Relaxed structures: Sr2Bi2O2Te3

Films of Sr2Bi2O2Te3 with (010) faces were cut to different thicknesses. Each has the bulk's composition, and bare surfaces. Indices refer to the conventional cell of the ordered crystal (C2/m). The in-plane lattice was held at the bulk's, and all atoms relaxed.

Sr2Bi2O2Te3 (C2/m), relaxed in r2SCAN+D4:
{"group": "C2/m", "cell": {"a": 14.294, "b": 4.281, "c": 9.686, "beta": 121.3}, "sites": [["Bi", "4i", 0.1897, 0.5, 0.141], ["O", "4i", 0.1881, 0.5, 0.3582], ["Sr", "4i", 0.1216, 0, 0.4097], ["Te", "2a", 0, 0, 0], ["Te", "4i", 0.1283, 0.5, 0.7205]]}

The (010) surface of Sr2Bi2O2Te3 (C2/m), 4.2 Å film, relaxed in r2SCAN:
18
Lattice="12.4994 -0.0144 0 -1.7035 9.5953 0 0 0 15.1233" pbc="T T F"
O 9.344 1.445 6.399
Te 1.215 3.827 6.381
Te 9.581 5.754 6.381
O 1.452 8.135 6.399
Bi 2.46 0.509 6.51
Bi 8.336 9.072 6.51
Te 5.398 4.79 6.919
Sr 7.243 1.903 7.469
Sr 3.553 7.678 7.469
Sr 10.654 2.873 7.655
Sr 0.142 6.708 7.655
Te 0 0 8.204
Bi 2.938 4.282 8.614
Bi 7.858 5.299 8.614
Te 4.183 0.963 8.743
O 8.553 3.331 8.725
O 2.243 6.25 8.725
Te 6.613 8.618 8.743

The (010) surface of Sr2Bi2O2Te3 (C2/m), 4.2 Å film, relaxed in PBEsol:
18
Lattice="12.3365 -0.0016 0 -1.6716 9.4191 0 0 0 15.1233" pbc="T T F"
Te 1.212 3.744 6.331
Te 9.453 5.673 6.331
O 9.193 1.436 6.387
O 1.472 7.981 6.387
Bi 2.432 0.54 6.533
Bi 8.233 8.878 6.533
Te 5.332 4.709 6.906
Sr 7.148 1.875 7.499
Sr 3.517 7.543 7.499
Sr 10.521 2.833 7.624
Sr 0.144 6.585 7.624
Te 0 0 8.218
Bi 2.901 4.169 8.591
Bi 7.764 5.249 8.591
O 8.476 3.271 8.736
O 2.189 6.147 8.736
Te 4.121 0.965 8.792
Te 6.544 8.453 8.792

The (010) surface of Sr2Bi2O2Te3 (C2/m), 4.2 Å film, relaxed in r2SCAN+D4:
18
Lattice="12.419 -0.0525 0 -1.7218 9.5319 0 0 0 15.1233" pbc="T T F"
O 9.284 1.413 6.386
Te 1.195 3.805 6.373
Te 9.502 5.674 6.373
O 1.414 8.067 6.386
Bi 2.445 0.504 6.502
Bi 8.252 8.975 6.502
Te 5.349 4.74 6.913
Sr 7.183 1.872 7.448
Sr 3.514 7.607 7.448
Sr 10.584 2.815 7.676
Sr 0.113 6.665 7.676
Te 0 0 8.21
Bi 2.903 4.235 8.621
Bi 7.794 5.244 8.621
O 8.484 3.274 8.738
O 2.213 6.205 8.738
Te 4.154 0.934 8.751
Te 6.543 8.545 8.751

The (010) surface of Sr2Bi2O2Te3 (C2/m), 6.4 Å film, relaxed in r2SCAN:
27
Lattice="12.4994 -0.0144 0 -1.7035 9.5953 0 0 0 17.2466" pbc="T T F"
Te 5.398 4.79 6.347
Sr 7.857 2.623 6.413
Te 0.867 4.175 6.445
Te 9.929 5.406 6.445
Sr 2.939 6.958 6.413
O 9.745 1.343 6.815
O 1.051 8.238 6.815
Bi 2.526 0.669 6.958
Bi 8.27 8.911 6.958
Te 0 0 8.623
Te 4.917 1.116 8.623
Sr 10.705 2.816 8.623
O 8.105 3.247 8.623
Bi 3.119 4.239 8.623
Bi 7.677 5.342 8.623
O 2.691 6.333 8.623
Sr 0.091 6.764 8.623
Te 5.879 8.465 8.623
Bi 2.526 0.669 10.288
Bi 8.27 8.911 10.288
O 9.745 1.343 10.432
O 1.051 8.238 10.432
Sr 7.857 2.623 10.834
Te 0.867 4.175 10.802
Te 9.929 5.406 10.802
Sr 2.939 6.958 10.834
Te 5.398 4.79 10.9

The (010) surface of Sr2Bi2O2Te3 (C2/m), 6.4 Å film, relaxed in PBEsol:
27
Lattice="12.3365 -0.0016 0 -1.6716 9.4191 0 0 0 17.2466" pbc="T T F"
Sr 7.774 2.558 6.429
Te 5.332 4.709 6.392
Sr 2.89 6.86 6.429
Te 0.805 4.099 6.474
Te 9.86 5.318 6.474
O 9.65 1.296 6.79
O 1.015 8.122 6.79
Bi 2.478 0.744 6.969
Bi 8.187 8.673 6.969
Te 0 0 8.623
Te 4.9 1.119 8.623
Sr 10.568 2.747 8.623
O 8.022 3.158 8.623
Bi 3.103 4.149 8.623
Bi 7.562 5.268 8.623
O 2.643 6.26 8.623
Sr 0.097 6.67 8.623
Te 5.765 8.299 8.623
Bi 2.478 0.744 10.278
Bi 8.187 8.673 10.278
O 9.65 1.296 10.457
O 1.015 8.122 10.457
Sr 7.774 2.558 10.818
Te 0.805 4.099 10.773
Te 9.86 5.318 10.773
Sr 2.89 6.86 10.818
Te 5.332 4.709 10.855

The (010) surface of Sr2Bi2O2Te3 (C2/m), 6.4 Å film, relaxed in r2SCAN+D4:
27
Lattice="12.419 -0.0525 0 -1.7218 9.5319 0 0 0 17.2466" pbc="T T F"
Te 5.349 4.74 6.348
Sr 7.785 2.552 6.418
Te 0.831 4.142 6.443
Te 9.866 5.338 6.443
Sr 2.912 6.927 6.418
O 9.684 1.289 6.808
O 1.013 8.19 6.808
Bi 2.511 0.685 6.957
Bi 8.187 8.795 6.957
Te 0 0 8.623
Te 4.908 1.1 8.623
Sr 10.633 2.762 8.623
O 8.043 3.185 8.623
Bi 3.085 4.203 8.623
Bi 7.612 5.276 8.623
O 2.654 6.294 8.623
Sr 0.064 6.717 8.623
Te 5.789 8.379 8.623
Bi 2.511 0.685 10.29
Bi 8.187 8.795 10.29
O 9.684 1.289 10.438
O 1.013 8.19 10.438
Sr 7.785 2.552 10.828
Te 0.831 4.142 10.804
Te 9.866 5.338 10.804
Sr 2.912 6.927 10.828
Te 5.349 4.74 10.898

The (010) surface of Sr2Bi2O2Te3 (C2/m), 8.5 Å film, relaxed in r2SCAN:
36
Lattice="12.4994 -0.0144 0 -1.7035 9.5953 0 0 0 19.3699" pbc="T T F"
Bi 2.266 0.371 6.429
Te 5.398 4.79 6.439
Bi 8.529 9.21 6.429
O 9.681 1.597 6.559
O 1.115 7.984 6.559
Te 1.042 3.919 6.658
Te 9.754 5.661 6.658
Sr 7.394 2.136 6.794
Sr 3.402 7.445 6.794
Te 4.47 0.916 8.245
Te 6.326 8.665 8.245
Te 0 0 8.314
Sr 10.496 2.823 8.488
Bi 3.181 4.273 8.491
Bi 7.615 5.308 8.491
Sr 0.3 6.758 8.488
O 8 3.207 8.765
O 2.796 6.374 8.765
O 9.898 1.569 10.605
O 0.898 8.012 10.605
Bi 2.217 0.518 10.879
Sr 7.402 1.953 10.882
Sr 3.394 7.628 10.882
Bi 8.579 9.063 10.879
Te 0.928 3.874 11.125
Te 5.398 4.79 11.056
Te 9.868 5.707 11.125
Sr 10.504 2.64 12.576
Sr 0.292 6.941 12.576
Te 4.356 0.871 12.712
Te 6.44 8.71 12.712
O 8.217 3.179 12.811
O 2.579 6.402 12.811
Te 0 0 12.931
Bi 3.132 4.42 12.941
Bi 7.664 5.161 12.941

The (010) surface of Sr2Bi2O2Te3 (C2/m), 8.5 Å film, relaxed in PBEsol:
36
Lattice="12.3365 -0.0016 0 -1.6716 9.4191 0 0 0 19.3699" pbc="T T F"
Te 5.332 4.709 6.449
Bi 2.225 0.439 6.504
Bi 8.44 8.979 6.504
O 9.548 1.564 6.585
O 1.116 7.854 6.585
Te 1.001 3.788 6.69
Te 9.664 5.629 6.69
Sr 7.29 2.079 6.83
Sr 3.375 7.339 6.83
Te 4.429 0.928 8.343
Te 6.236 8.49 8.343
Te 0 0 8.408
Sr 10.357 2.781 8.495
Bi 3.156 4.163 8.51
Bi 7.509 5.255 8.51
Sr 0.308 6.637 8.495
O 7.901 3.14 8.77
O 2.764 6.278 8.77
O 9.768 1.567 10.6
O 0.897 7.85 10.6
Bi 2.176 0.546 10.86
Sr 7.312 1.927 10.875
Sr 3.353 7.491 10.875
Bi 8.489 8.872 10.86
Te 0.904 3.781 11.027
Te 5.332 4.709 10.962
Te 9.761 5.636 11.027
Sr 10.379 2.628 12.54
Sr 0.286 6.789 12.54
Te 4.332 0.92 12.68
Te 6.333 8.497 12.68
O 8.121 3.144 12.785
O 2.544 6.274 12.785
Te 0 0 12.921
Bi 3.108 4.27 12.866
Bi 7.557 5.148 12.866

The (010) surface of Sr2Bi2O2Te3 (C2/m), 8.5 Å film, relaxed in r2SCAN+D4:
36
Lattice="12.419 -0.0525 0 -1.7218 9.5319 0 0 0 19.3699" pbc="T T F"
Bi 2.244 0.372 6.445
Te 5.349 4.74 6.436
Bi 8.453 9.107 6.445
O 9.633 1.561 6.565
O 1.064 7.918 6.565
Te 1.007 3.881 6.653
Te 9.69 5.598 6.653
Sr 7.351 2.105 6.783
Sr 3.346 7.375 6.783
Te 0 0 8.345
Te 4.455 0.895 8.263
Te 6.243 8.584 8.263
Sr 10.434 2.778 8.504
Bi 3.141 4.22 8.492
Bi 7.556 5.26 8.492
Sr 0.263 6.701 8.504
O 7.94 3.16 8.764
O 2.757 6.319 8.764
O 9.828 1.527 10.606
O 0.87 7.953 10.606
Bi 2.208 0.52 10.877
Sr 7.333 1.909 10.866
Sr 3.364 7.57 10.866
Bi 8.49 8.96 10.877
Te 5.349 4.74 11.025
Te 0.894 3.845 11.107
Te 9.803 5.635 11.107
Sr 10.416 2.582 12.587
Sr 0.281 6.897 12.587
Te 4.342 0.859 12.717
Te 6.355 8.621 12.717
O 8.135 3.126 12.805
O 2.562 6.354 12.805
Te 0 0 12.934
Bi 3.105 4.368 12.925
Bi 7.593 5.112 12.925
